Relaxed structures from a DFT study of SiCl(CH3)2 adsorbed on Cu(111)

They can include metastable forms and reference structures, such as a clean host or a free molecule. Learned potentials proposed many of the starting structures, and made any amorphous part.

A slab (C2ClCu64H6Si), relaxed in rev-vdW-DF2 with the first 32 atoms held:
74
Lattice="10.2041 0 0 -5.102 8.837 0 0 0 22.5" pbc="T T F"
Cu 1.276 0.736 6
Cu 3.826 0.736 6
Cu 6.378 0.736 6
Cu 8.929 0.736 6
Cu 0 2.946 6
Cu 2.551 2.946 6
Cu 5.102 2.946 6
Cu 7.653 2.946 6
Cu -1.276 5.155 6
Cu 1.275 5.155 6
Cu 3.826 5.155 6
Cu 6.378 5.155 6
Cu -2.551 7.364 6
Cu 0 7.364 6
Cu 2.551 7.364 6
Cu 5.102 7.364 6
Cu 0 0 8.083
Cu 2.551 0 8.083
Cu 5.102 0 8.083
Cu 7.653 0 8.083
Cu -1.276 2.209 8.083
Cu 1.275 2.209 8.083
Cu 3.826 2.209 8.083
Cu 6.378 2.209 8.083
Cu -2.551 4.418 8.083
Cu 0 4.418 8.083
Cu 2.551 4.418 8.083
Cu 5.102 4.418 8.083
Cu -3.827 6.628 8.083
Cu -1.276 6.628 8.083
Cu 1.276 6.628 8.083
Cu 3.826 6.628 8.083
Cu 2.517 1.497 10.141
Cu 5.079 1.492 10.144
Cu 7.636 1.483 10.146
Cu 1.241 3.704 10.146
Cu 6.35 3.693 10.144
Cu -2.582 5.909 10.146
Cu -0.032 5.91 10.14
Cu 2.515 5.911 10.146
Cu 5.064 5.909 10.141
Cu -1.307 8.119 10.146
Cu -0.045 1.488 10.174
Cu -1.325 3.693 10.165
Cu 3.798 3.699 10.151
Cu -3.857 8.118 10.15
Cu 1.241 8.138 10.165
Cu 3.791 8.133 10.174
Cu 1.259 0.757 12.195
Cu 3.786 0.759 12.193
Cu 6.342 0.793 12.246
Cu 7.587 2.948 12.246
Cu -0.032 2.987 12.197
Cu 2.51 2.971 12.209
Cu 5.046 2.978 12.221
Cu -1.319 5.179 12.202
Cu 1.229 5.182 12.214
Cu 3.784 5.178 12.209
Cu 6.337 5.179 12.193
Cu -2.582 7.382 12.217
Cu -0.042 7.39 12.202
Cu 2.5 7.372 12.197
Cu 5.075 7.368 12.195
Cu 8.907 0.749 12.303
Si 7.171 1.756 14.382
Cl 9.02 0.69 14.869
H -1.959 3.961 14.998
H 0.701 8.556 14.998
H 4.905 1.235 15.265
H 6.483 3.974 15.269
C 5.893 0.755 15.353
C 7.395 3.362 15.355
H 6.194 0.745 16.414
H 7.558 3.106 16.415

A slab (C2ClCu64H6Si), relaxed in rev-vdW-DF2 with the first 32 atoms held:
74
Lattice="10.2041 0 0 -5.102 8.837 0 0 0 22.5" pbc="T T F"
Cu 1.276 0.736 6
Cu 3.826 0.736 6
Cu 6.378 0.736 6
Cu 8.929 0.736 6
Cu 0 2.946 6
Cu 2.551 2.946 6
Cu 5.102 2.946 6
Cu 7.653 2.946 6
Cu -1.276 5.155 6
Cu 1.275 5.155 6
Cu 3.826 5.155 6
Cu 6.378 5.155 6
Cu -2.551 7.364 6
Cu 0 7.364 6
Cu 2.551 7.364 6
Cu 5.102 7.364 6
Cu 0 0 8.083
Cu 2.551 0 8.083
Cu 5.102 0 8.083
Cu 7.653 0 8.083
Cu -1.276 2.209 8.083
Cu 1.275 2.209 8.083
Cu 3.826 2.209 8.083
Cu 6.378 2.209 8.083
Cu -2.551 4.418 8.083
Cu 0 4.418 8.083
Cu 2.551 4.418 8.083
Cu 5.102 4.418 8.083
Cu -3.827 6.628 8.083
Cu -1.276 6.628 8.083
Cu 1.276 6.628 8.083
Cu 3.826 6.628 8.083
Cu -0.033 1.49 10.147
Cu -1.314 3.703 10.144
Cu 1.244 3.704 10.142
Cu 6.33 3.691 10.145
Cu -2.584 5.905 10.148
Cu -0.038 5.908 10.148
Cu 2.519 5.91 10.145
Cu -3.859 8.115 10.148
Cu -1.302 8.119 10.14
Cu 1.244 8.118 10.141
Cu 3.792 8.118 10.145
Cu 2.518 1.488 10.15
Cu 5.071 1.503 10.173
Cu 7.619 1.508 10.163
Cu 3.807 3.693 10.174
Cu 5.085 5.898 10.163
Cu 3.774 0.741 12.198
Cu 6.347 0.736 12.195
Cu 1.229 0.754 12.215
Cu 8.888 0.761 12.202
Cu -0.04 2.968 12.199
Cu 2.488 2.965 12.194
Cu 7.602 2.999 12.242
Cu -1.298 5.186 12.214
Cu 1.234 5.18 12.209
Cu 3.774 5.195 12.198
Cu 6.366 5.157 12.244
Cu -2.588 7.39 12.196
Cu -0.039 7.386 12.211
Cu 2.513 7.388 12.215
Cu 5.064 7.384 12.2
Cu 5.047 2.96 12.302
Si 6.756 3.899 14.379
Cl 4.89 2.866 14.864
H 8.08 1.846 15.018
H 5.712 6.121 14.988
H -1.193 3.346 15.268
C 6.556 5.514 15.342
H -2.729 6.115 15.252
C 8.015 2.887 15.362
H 7.713 2.897 16.423
H 6.396 5.262 16.404

A slab (C2ClCu64H6Si), relaxed in rev-vdW-DF2 with the first 32 atoms held:
74
Lattice="10.2041 0 0 -5.102 8.837 0 0 0 22.5" pbc="T T F"
Cu 1.276 0.736 6
Cu 3.826 0.736 6
Cu 6.378 0.736 6
Cu 8.929 0.736 6
Cu 0 2.946 6
Cu 2.551 2.946 6
Cu 5.102 2.946 6
Cu 7.653 2.946 6
Cu -1.276 5.155 6
Cu 1.275 5.155 6
Cu 3.826 5.155 6
Cu 6.378 5.155 6
Cu -2.551 7.364 6
Cu 0 7.364 6
Cu 2.551 7.364 6
Cu 5.102 7.364 6
Cu 0 0 8.083
Cu 2.551 0 8.083
Cu 5.102 0 8.083
Cu 7.653 0 8.083
Cu -1.276 2.209 8.083
Cu 1.275 2.209 8.083
Cu 3.826 2.209 8.083
Cu 6.378 2.209 8.083
Cu -2.551 4.418 8.083
Cu 0 4.418 8.083
Cu 2.551 4.418 8.083
Cu 5.102 4.418 8.083
Cu -3.827 6.628 8.083
Cu -1.276 6.628 8.083
Cu 1.276 6.628 8.083
Cu 3.826 6.628 8.083
Cu -0.032 1.49 10.148
Cu -1.314 3.702 10.144
Cu 1.244 3.704 10.142
Cu 6.33 3.691 10.145
Cu -2.584 5.905 10.148
Cu -0.038 5.908 10.148
Cu 2.52 5.91 10.145
Cu -3.859 8.115 10.148
Cu -1.302 8.119 10.14
Cu 1.244 8.118 10.141
Cu 3.792 8.117 10.145
Cu 2.518 1.488 10.15
Cu 5.071 1.503 10.172
Cu 7.619 1.508 10.162
Cu 3.807 3.693 10.174
Cu 5.085 5.898 10.164
Cu 3.775 0.741 12.198
Cu 6.347 0.736 12.194
Cu 1.229 0.754 12.214
Cu 8.889 0.76 12.201
Cu -0.04 2.968 12.2
Cu 2.489 2.965 12.194
Cu 7.602 2.999 12.24
Cu -1.297 5.186 12.215
Cu 1.234 5.179 12.209
Cu 3.774 5.195 12.198
Cu 6.366 5.157 12.244
Cu -2.587 7.39 12.196
Cu -0.039 7.386 12.211
Cu 2.513 7.388 12.214
Cu 5.064 7.384 12.2
Cu 5.047 2.959 12.301
Si 6.771 3.879 14.38
Cl 4.883 2.885 14.862
H 8.041 1.792 15.016
H 5.786 6.132 14.982
H -1.192 3.265 15.268
C 6.61 5.5 15.34
H -2.657 6.074 15.255
C 8.004 2.834 15.362
H 7.704 2.849 16.423
H 6.436 5.254 16.401
